Relaxed structures: Fd-3m C(100) on I-4 ZnIn2Se4(100)

10 cells of C(100) on 1 of ZnIn2Se4(100), with [01-3] along [010]; the film is strained by +2.6% and +1.4% in the plane and −0.4% along its normal. The learned potential PET-MAD placed the film on the substrate, for up to three pairs of terminations. DFT then relaxed up to 6 Å on each side of the interface, with the rest of the substrate held and the rest of the film rigid, and the same atoms of each slab alone.

The interface (C160H20In16Se32Zn8), relaxed in r2SCAN+rVV10:
236
Lattice="5.7044 0 0 0 11.5475 0 0 0 51.2" pbc="T T F"
Se 4.326 10.201 6.519
Se 1.536 7.035 6.567
In 0.022 8.534 7.883
Zn 2.514 6.176 8.477
In 3.219 11.057 8.567
Se 1.354 4.264 9.442
Se 4.468 1.53 9.564
Se 4.177 7.357 9.715
Se 1.326 9.952 9.813
Zn 0.011 0.024 11.1
In 2.836 2.9 11.083
In 5.69 5.774 11.087
Se 4.202 10.03 12.314
Se 1.624 7.292 12.435
Se 1.229 1.518 12.587
Se 4.354 4.256 12.709
In 2.852 0 13.937
Zn 2.852 5.774 13.937
In 0 8.661 13.937
Se 1.35 4.256 15.166
Se 4.476 1.518 15.287
Se 4.081 7.292 15.439
Se 1.502 10.03 15.561
Zn 0 0 16.789
In 2.852 2.887 16.789
In 0 5.774 16.789
Se 4.202 10.03 18.018
Se 1.624 7.292 18.139
Se 1.229 1.518 18.291
Se 4.354 4.256 18.413
In 2.852 0 19.642
Zn 2.852 5.774 19.642
In 0 8.661 19.642
Se 1.35 4.256 20.87
Se 4.476 1.518 20.992
Se 4.081 7.292 21.144
Se 1.502 10.03 21.265
Zn 0 0 22.494
In 2.852 2.887 22.494
In 0 5.774 22.494
Se 4.202 10.03 23.722
Se 1.624 7.292 23.844
Se 1.123 1.575 23.97
Se 4.352 4.281 24.149
In 2.61 11.432 25.218
Zn 3.066 5.973 25.4
In 5.664 8.615 25.372
Se 1.351 4.799 26.668
Se 3.881 1.452 26.842
Se 1.695 9.737 26.884
Se 4.285 7.323 27.145
In 2.555 3.298 28.275
Zn 3.232 11.542 28.638
In 0.616 6.347 28.672
Se 0.781 0.306 29.115
Se 5.118 3.318 29.095
C 0.069 4.739 30.332
C 0.123 10.579 30.408
C 3.736 0.557 30.478
C 2.137 3.092 30.451
C 1.421 7.52 30.469
C 1.384 1.602 30.585
C 4.487 2.077 30.568
C 3.776 6.441 30.619
C 4.389 7.699 30.649
C 2.089 8.877 30.625
C 1.18 4.099 31.214
C 4.689 5.358 31.239
C 1.195 9.935 31.249
C 2.439 0.788 31.348
C 3.443 2.916 31.322
C 2.402 6.58 31.275
C 0.078 7.642 31.301
C 3.445 8.73 31.264
C 4.703 11.167 31.251
C 0.086 1.854 31.39
C 4.042 4.175 32.123
C 1.813 5.32 32.091
C 4.056 9.957 32.11
C 0.6 3.037 32.23
C 5.308 6.445 32.223
C 0.575 8.809 32.221
C 1.838 11.102 32.154
C 5.277 0.692 32.254
C 2.94 1.861 32.31
C 2.902 7.631 32.313
C 2.931 4.753 33.026
C 2.943 10.523 33.048
C 0.685 0.121 33.093
C 4.096 1.28 33.135
C 1.783 2.452 33.127
C 5.193 3.609 33.077
C 0.69 5.884 33.078
C 4.093 7.051 33.118
C 1.763 8.223 33.126
C 5.186 9.389 33.072
C 3.518 0.123 33.978
C 1.231 1.286 33.99
C 4.647 2.445 33.988
C 2.361 3.607 33.972
C 0.086 4.746 33.969
C 3.51 5.895 33.968
C 1.228 7.053 33.988
C 4.646 8.216 33.981
C 2.361 9.378 33.974
C 0.087 10.527 33.972
C 2.368 0.709 34.863
C 0.086 1.864 34.863
C 3.509 3.019 34.863
C 1.227 4.173 34.863
C 4.65 5.328 34.863
C 2.368 6.483 34.863
C 0.086 7.638 34.863
C 3.509 8.793 34.863
C 1.227 9.947 34.863
C 4.65 11.102 34.863
C 5.22 0.709 35.75
C 2.938 1.864 35.75
C 0.656 3.019 35.75
C 4.079 4.173 35.75
C 1.797 5.328 35.75
C 5.22 6.483 35.75
C 2.938 7.638 35.75
C 0.656 8.793 35.75
C 4.079 9.947 35.75
C 1.797 11.102 35.75
C 0.656 0.132 36.636
C 4.079 1.287 36.636
C 1.797 2.441 36.636
C 5.22 3.596 36.636
C 2.938 4.751 36.636
C 0.656 5.906 36.636
C 4.079 7.06 36.636
C 1.797 8.215 36.636
C 5.22 9.37 36.636
C 2.938 10.525 36.636
C 3.509 0.132 37.522
C 1.227 1.287 37.522
C 4.65 2.441 37.522
C 2.368 3.596 37.522
C 0.086 4.751 37.522
C 3.509 5.906 37.522
C 1.227 7.06 37.522
C 4.65 8.215 37.522
C 2.368 9.37 37.522
C 0.086 10.525 37.522
C 2.368 0.709 38.408
C 0.086 1.864 38.408
C 3.509 3.019 38.408
C 1.227 4.173 38.408
C 4.65 5.328 38.408
C 2.368 6.483 38.408
C 0.086 7.638 38.408
C 3.509 8.793 38.408
C 1.227 9.947 38.408
C 4.65 11.102 38.408
C 5.22 0.709 39.294
C 2.938 1.864 39.294
C 0.656 3.019 39.294
C 4.079 4.173 39.294
C 1.797 5.328 39.294
C 5.22 6.483 39.294
C 2.938 7.638 39.294
C 0.656 8.793 39.294
C 4.079 9.947 39.294
C 1.797 11.102 39.294
C 0.656 0.132 40.175
C 4.079 1.286 40.175
C 1.797 2.441 40.175
C 5.22 3.596 40.175
C 2.938 4.751 40.175
C 0.656 5.905 40.175
C 4.079 7.06 40.175
C 1.797 8.215 40.175
C 5.22 9.37 40.175
C 2.938 10.524 40.175
C 3.509 0.132 41.059
C 1.227 1.287 41.059
C 4.65 2.441 41.059
C 2.368 3.596 41.059
C 0.087 4.751 41.059
C 3.509 5.906 41.059
C 1.227 7.06 41.059
C 4.65 8.215 41.059
C 2.368 9.37 41.059
C 0.087 10.525 41.059
C 2.367 0.707 41.939
C 0.085 1.862 41.939
C 3.508 3.016 41.939
C 1.226 4.171 41.939
C 4.649 5.326 41.939
C 2.367 6.481 41.939
C 0.085 7.635 41.939
C 3.508 8.79 41.939
C 1.226 9.945 41.939
C 4.649 11.1 41.939
C 5.219 0.703 42.835
C 2.937 1.858 42.835
C 0.655 3.013 42.835
C 4.078 4.168 42.835
C 1.796 5.322 42.835
C 5.219 6.477 42.835
C 2.937 7.632 42.835
C 0.655 8.787 42.835
C 4.078 9.941 42.835
C 1.796 11.096 42.835
C 0.723 0.264 43.667
C 4.146 1.418 43.667
C 1.864 2.573 43.667
C 5.287 3.728 43.667
C 3.005 4.883 43.667
C 0.723 6.037 43.667
C 4.146 7.192 43.667
C 1.864 8.347 43.667
C 5.287 9.502 43.667
C 3.005 10.656 43.667
H 3.468 0 43.935
H 1.186 1.155 43.935
H 4.609 2.31 43.935
H 2.327 3.464 43.935
H 0.045 4.619 43.935
H 3.468 5.774 43.935
H 1.186 6.929 43.935
H 4.609 8.084 43.935
H 2.327 9.238 43.935
H 0.045 10.393 43.935
H 3.947 1.041 44.669
H 1.665 2.195 44.669
H 5.088 3.35 44.669
H 2.806 4.505 44.669
H 0.524 5.66 44.669
H 3.947 6.814 44.669
H 1.665 7.969 44.669
H 5.088 9.124 44.669
H 2.806 10.279 44.669
H 0.524 11.433 44.669

The strained slab of Fd-3m C(100) alone (C160H20), relaxed in r2SCAN+rVV10:
180
Lattice="5.7044 0 0 0 11.5475 0 0 0 28" pbc="T T F"
C 0.253 4.936 6.882
C 0.252 10.713 6.887
C 3.868 0.715 7.066
C 1.539 1.853 7.062
C 4.478 1.957 7.054
C 2.14 3.096 7.053
C 3.872 6.483 7.068
C 1.543 7.63 7.072
C 4.479 7.726 7.059
C 2.145 8.872 7.058
C 2.492 0.852 7.728
C 0.158 1.905 7.73
C 3.519 2.961 7.718
C 1.21 4.157 7.685
C 4.785 5.382 7.664
C 2.496 6.623 7.731
C 0.159 7.676 7.737
C 3.523 8.732 7.725
C 1.209 9.931 7.687
C 4.784 11.165 7.665
C 4.121 4.201 8.544
C 4.12 9.982 8.541
C 1.89 5.389 8.555
C 1.89 11.165 8.554
C 5.385 0.737 8.673
C 0.634 3.079 8.674
C 5.384 6.502 8.673
C 0.633 8.853 8.678
C 3.008 1.907 8.767
C 3.01 7.678 8.771
C 0.762 0.154 9.52
C 5.248 3.645 9.519
C 3.005 4.785 9.459
C 0.762 5.926 9.522
C 5.245 9.422 9.518
C 3.004 10.561 9.46
C 4.173 1.322 9.57
C 1.838 2.485 9.573
C 4.177 7.094 9.572
C 1.839 8.259 9.573
C 3.586 0.163 10.406
C 1.296 1.32 10.429
C 4.716 2.486 10.43
C 2.425 3.644 10.407
C 0.15 4.785 10.407
C 3.585 5.935 10.406
C 1.297 7.094 10.429
C 4.716 8.261 10.43
C 2.425 9.418 10.407
C 0.151 10.56 10.406
C 2.435 0.747 11.301
C 0.153 1.902 11.301
C 3.575 3.056 11.301
C 1.294 4.211 11.301
C 4.716 5.366 11.301
C 2.435 6.521 11.301
C 0.153 7.676 11.301
C 3.575 8.83 11.301
C 1.294 9.985 11.301
C 4.716 11.14 11.301
C 5.287 0.747 12.187
C 3.005 1.902 12.187
C 0.723 3.056 12.187
C 4.146 4.211 12.187
C 1.864 5.366 12.187
C 5.287 6.521 12.187
C 3.005 7.676 12.187
C 0.723 8.83 12.187
C 4.146 9.985 12.187
C 1.864 11.14 12.187
C 0.723 0.17 13.073
C 4.146 1.324 13.073
C 1.864 2.479 13.073
C 5.287 3.634 13.073
C 3.005 4.789 13.073
C 0.723 5.943 13.073
C 4.146 7.098 13.073
C 1.864 8.253 13.073
C 5.287 9.408 13.073
C 3.005 10.562 13.073
C 3.575 0.17 13.959
C 1.294 1.324 13.959
C 4.716 2.479 13.959
C 2.435 3.634 13.959
C 0.153 4.789 13.959
C 3.575 5.943 13.959
C 1.294 7.098 13.959
C 4.716 8.253 13.959
C 2.435 9.408 13.959
C 0.153 10.562 13.959
C 2.435 0.747 14.845
C 0.153 1.902 14.845
C 3.575 3.056 14.845
C 1.294 4.211 14.845
C 4.716 5.366 14.845
C 2.435 6.521 14.845
C 0.153 7.676 14.845
C 3.575 8.83 14.845
C 1.294 9.985 14.845
C 4.716 11.14 14.845
C 5.287 0.747 15.731
C 3.005 1.902 15.731
C 0.723 3.056 15.731
C 4.146 4.211 15.731
C 1.864 5.366 15.731
C 5.287 6.521 15.731
C 3.005 7.676 15.731
C 0.723 8.83 15.731
C 4.146 9.985 15.731
C 1.864 11.14 15.731
C 0.723 0.169 16.613
C 4.146 1.324 16.613
C 1.864 2.479 16.613
C 5.287 3.634 16.613
C 3.005 4.788 16.613
C 0.723 5.943 16.613
C 4.146 7.098 16.613
C 1.864 8.253 16.613
C 5.287 9.407 16.613
C 3.005 10.562 16.613
C 3.576 0.17 17.497
C 1.294 1.324 17.497
C 4.717 2.479 17.497
C 2.435 3.634 17.497
C 0.153 4.789 17.497
C 3.576 5.943 17.497
C 1.294 7.098 17.497
C 4.717 8.253 17.497
C 2.435 9.408 17.497
C 0.153 10.562 17.497
C 2.434 0.745 18.376
C 0.152 1.899 18.376
C 3.575 3.054 18.376
C 1.293 4.209 18.376
C 4.716 5.364 18.376
C 2.434 6.518 18.376
C 0.152 7.673 18.376
C 3.575 8.828 18.376
C 1.293 9.983 18.376
C 4.716 11.137 18.376
C 5.286 0.741 19.272
C 3.004 1.896 19.272
C 0.722 3.051 19.272
C 4.145 4.205 19.272
C 1.863 5.36 19.272
C 5.286 6.515 19.272
C 3.004 7.67 19.272
C 0.722 8.825 19.272
C 4.145 9.979 19.272
C 1.863 11.134 19.272
C 0.79 0.301 20.104
C 4.213 1.456 20.104
C 1.931 2.611 20.104
C 5.354 3.766 20.104
C 3.072 4.92 20.104
C 0.79 6.075 20.104
C 4.213 7.23 20.104
C 1.931 8.385 20.104
C 5.354 9.539 20.104
C 3.072 10.694 20.104
H 3.535 0.038 20.372
H 1.253 1.193 20.372
H 4.676 2.348 20.372
H 2.394 3.502 20.372
H 0.112 4.657 20.372
H 3.535 5.812 20.372
H 1.253 6.966 20.372
H 4.676 8.121 20.372
H 2.394 9.276 20.372
H 0.112 10.431 20.372
H 4.014 1.078 21.106
H 1.732 2.233 21.106
H 5.155 3.388 21.106
H 2.873 4.543 21.106
H 0.591 5.697 21.106
H 4.014 6.852 21.106
H 1.732 8.007 21.106
H 5.155 9.162 21.106
H 2.873 10.316 21.106
H 0.591 11.471 21.106
